Relaxed surfaces of V3B4 (Immm)

Miller indices refer to the conventional cell with roughly a = 3.0 Å, b = 3.0 Å, c = 13.2 Å. A slab's termination, or an adsorbate's site, needn't be the most stable one. Unless it was free, the lattice is the bulk crystal's, which may come from another functional.

A (110) slab (20 B and 15 V atoms), relaxed in r2SCAN with the first 14 atoms held:
35
Lattice="4.238 0 0 -2.119 6.5766 0 0 0 24.0938" pbc="T T F"
B 3.238 1.798 10.458
V 1.119 2.467 10.458
V -1 4.11 10.458
B 1.119 4.779 10.458
V 0.08 0 11.517
B 2.199 0.862 11.517
B 0.08 5.714 11.517
B 1.159 1.798 12.577
V 3.278 2.467 12.577
V 1.159 4.11 12.577
B -0.96 4.779 12.577
V 2.238 0 13.636
B 0.119 0.862 13.636
B 2.238 5.714 13.636
B 2.129 0.826 7.31
B 0.01 5.751 7.31
V 4.188 0 7.455
B 1.048 1.839 8.164
B -1.071 4.738 8.164
V 3.174 2.446 8.376
V 1.055 4.13 8.376
V 2.151 0 9.442
B 0.05 0.874 9.398
B 2.169 5.702 9.398
B 3.304 1.774 14.696
V 1.204 2.481 14.673
V -0.915 4.095 14.673
B 1.185 4.803 14.696
V 0.177 0 15.724
B 2.298 0.852 15.913
B 0.179 5.724 15.913
V 3.4 2.505 16.722
V 1.281 4.071 16.722
B 1.226 1.873 16.794
B -0.893 4.704 16.794
